Relaxed surfaces of ScIrCu (Imma)

Miller indices refer to the conventional cell with roughly a = 5.0 Å, b = 5.2 Å, c = 7.2 Å. A slab's termination, or an adsorbate's site, needn't be the most stable one. Unless it was free, the lattice is the bulk crystal's, which may come from another functional.

A (211) slab (20 Cu, 20 Ir and 20 Sc atoms), relaxed in r2SCAN:
60
Lattice="5.0954 0 0 0.5647 17.4558 0 0 0 25.3045" pbc="T T F"
Ir 4.28 15.453 7.843
Cu 2.406 0.126 8.322
Sc 4.082 2.727 8.316
Sc 1.788 11.404 8.334
Cu 4.345 13.079 8.415
Cu 1.493 4.615 8.474
Cu 5.359 8.697 8.463
Ir 4.885 0.175 8.665
Ir 2.684 8.574 8.745
Sc 1.838 14.848 8.698
Sc 4.096 6.111 8.889
Ir 1.457 2.135 9.511
Ir 4.143 10.693 9.475
Sc 4.453 15.545 10.331
Ir 2.964 4.135 10.468
Cu 0.398 4.191 10.541
Sc 1.718 6.9 10.476
Ir 0.67 12.618 10.484
Cu 3.205 12.82 10.522
Cu 2.029 17.215 10.5
Cu 4.372 8.448 10.614
Sc 3.997 1.275 10.834
Sc 1.85 10.006 10.903
Ir 1.928 14.807 11.501
Ir 4.339 6.142 11.692
Sc 1.575 2.226 12.298
Sc 4.504 10.945 12.363
Cu 0.843 16.847 12.576
Ir 3.386 16.828 12.603
Cu 4.298 3.79 12.652
Ir 0.68 8.208 12.701
Cu 3.223 8.188 12.729
Cu 2.033 12.518 12.652
Sc 4.657 14.09 12.941
Sc 1.926 5.354 13.007
Ir 4.257 1.437 13.613
Ir 2.138 10.228 13.803
Sc 2.216 15.029 14.402
Sc 4.599 6.305 14.471
Cu 4.789 16.588 14.69
Sc 1.783 0.679 14.829
Ir 0.537 3.445 14.836
Cu 3.103 3.389 14.763
Cu 2.037 7.821 14.805
Cu 0.861 12.215 14.782
Ir 3.396 12.417 14.82
Sc 4.708 9.491 14.973
Ir 2.044 5.445 15.793
Ir 5.018 14.343 15.83
Sc 4.501 1.469 16.415
Ir 3.711 7.404 16.64
Sc 2.227 10.187 16.607
Ir 1.382 16.461 16.559
Cu 2.008 2.965 16.831
Cu 3.802 16.339 16.841
Cu 4.816 11.957 16.89
Sc 4.515 4.853 16.989
Cu 1.095 7.454 16.983
Sc 2.278 13.632 16.97
Ir 4.881 9.582 17.462

A (110) slab (16 Cu, 16 Ir and 16 Sc atoms), relaxed in r2SCAN with the first 22 atoms held:
48
Lattice="7.1872 0 0 0 7.2247 0 0 0 29.1577" pbc="T T F"
Ir 4.05 0 11.906
Cu 2.254 1.806 11.906
Ir 0.457 3.612 11.906
Cu 5.847 5.419 11.906
Sc 5.063 2.723 12.797
Sc 1.469 6.335 12.797
Ir 6.076 0 13.688
Cu 0.685 1.806 13.688
Ir 2.482 3.612 13.688
Cu 4.279 5.419 13.688
Sc 3.495 0.89 14.579
Sc 7.088 4.502 14.579
Ir 0.914 0 15.47
Cu 6.304 1.806 15.47
Ir 4.507 3.612 15.47
Cu 2.711 5.419 15.47
Sc 1.926 2.723 16.361
Sc 5.52 6.335 16.361
Ir 2.939 0 17.252
Cu 4.736 1.806 17.252
Ir 6.533 3.612 17.252
Cu 1.142 5.419 17.252
Sc 6.19 4.714 7.749
Cu 5.491 1.961 8.249
Cu 1.714 5.467 8.257
Ir 6.851 7.15 8.499
Ir 3.662 4.011 8.571
Sc 4.3 6.636 9.109
Sc 1.231 2.611 9.22
Ir 1.882 0.094 10.093
Cu 3.817 1.892 10.095
Cu 0.31 5.352 10.145
Ir 5.734 3.521 10.163
Sc 6.556 0.848 10.948
Sc 3.094 4.572 11.028
Sc 0.302 0.96 18.13
Sc 4.027 4.461 18.209
Cu 3.086 1.739 19.012
Ir 4.849 7.133 18.995
Ir 1.514 3.707 19.065
Cu 6.766 5.504 19.063
Sc 2.165 6.223 19.938
Sc 6.283 3.024 20.049
Ir 6.921 0.399 20.587
Ir 3.732 3.537 20.658
Cu 1.682 1.855 20.901
Cu 5.092 5.574 20.909
Sc 4.393 1.101 21.409

A (100) slab (10 Cu, 10 Ir and 10 Sc atoms), relaxed in r2SCAN with the first 12 atoms held:
30
Lattice="5.3955 0 0 0 7.2247 0 0 0 25.5832" pbc="T T F"
Cu 4.047 1.806 11.011
Cu 1.349 5.419 11.011
Ir 0 0 12.198
Ir 2.698 0 12.198
Sc 1.349 2.723 12.198
Sc 4.047 4.502 12.198
Cu 4.047 1.806 13.385
Cu 1.349 5.419 13.385
Sc 1.349 0.89 14.572
Ir 0 3.612 14.572
Ir 2.698 3.612 14.572
Sc 4.047 6.335 14.572
Sc 1.349 2.544 7.635
Sc 4.047 4.681 7.635
Ir 0 0 7.75
Ir 2.698 0 7.75
Cu 4.047 1.974 8.418
Cu 1.349 5.251 8.418
Ir 0 3.612 9.813
Ir 2.698 3.612 9.813
Sc 1.349 0.814 9.904
Sc 4.047 6.411 9.904
Cu 4.047 1.865 15.795
Cu 1.349 5.36 15.795
Ir 0 0 16.825
Ir 2.698 0 16.825
Sc 1.349 2.604 16.965
Sc 4.047 4.621 16.965
Cu 4.047 1.897 18.109
Cu 1.349 5.327 18.109

A (121) slab (20 Cu, 20 Ir and 20 Sc atoms), relaxed in r2SCAN:
60
Lattice="8.4292 0 0 2.6424 9.8423 0 0 0 26.0547" pbc="T T F"
Cu 9.183 7.885 7.569
Sc 3.474 1.353 8.366
Sc 4.878 6.503 8.424
Cu 1.373 3.767 8.533
Cu 2.769 8.706 8.56
Ir 6.076 3.674 8.667
Ir 7.185 8.661 8.677
Sc 6.455 0.739 8.841
Ir 0.863 1.397 8.779
Ir 2.262 6.301 8.773
Sc 7.771 5.639 8.975
Cu 3.546 4.221 9.496
Cu 4.804 9.177 9.667
Sc 9.018 7.911 10.509
Ir 4.808 2.359 10.61
Sc 7.697 2.905 10.556
Ir 8.415 0 10.819
Cu 5.454 4.83 10.821
Ir 1.361 4.884 10.78
Ir 6.111 7.301 10.761
Cu 6.764 9.77 10.904
Sc 2.068 2.037 11.057
Sc 3.379 6.925 11.127
Cu 6.199 0.616 11.898
Cu 7.54 5.497 11.878
Sc 3.276 4.152 12.772
Sc 4.598 9.133 12.785
Ir 4.018 1.31 13.011
Ir 8.887 3.674 13.027
Ir 5.327 6.038 13.044
Cu 9.555 6.133 12.992
Ir 10.208 8.595 13.027
Cu 8.219 1.215 13.063
Sc 6.069 3.196 13.283
Sc 7.389 8.057 13.269
Cu 1.805 1.851 14.177
Cu 3.146 6.732 14.157
Sc 5.966 0.423 14.928
Sc 7.277 5.311 14.998
Cu 3.891 2.519 15.233
Ir 9.359 7.348 15.236
Cu 5.223 7.421 15.151
Ir 3.233 0.047 15.294
Ir 7.984 2.464 15.275
Ir 4.537 4.989 15.445
Sc 1.647 4.443 15.498
Sc 2.969 9.279 15.545
Cu 7.183 8.013 16.387
Cu 5.799 3.127 16.559
Sc 1.573 1.709 17.08
Sc 2.89 6.609 17.213
Ir 7.083 1.048 17.282
Ir 8.482 5.951 17.276
Ir 3.269 3.674 17.388
Ir 4.802 8.53 17.377
Cu 7.972 3.581 17.522
Cu 9.218 8.484 17.495
Sc 4.466 0.845 17.631
Sc 5.871 5.995 17.688
Cu 2.804 9.305 18.486
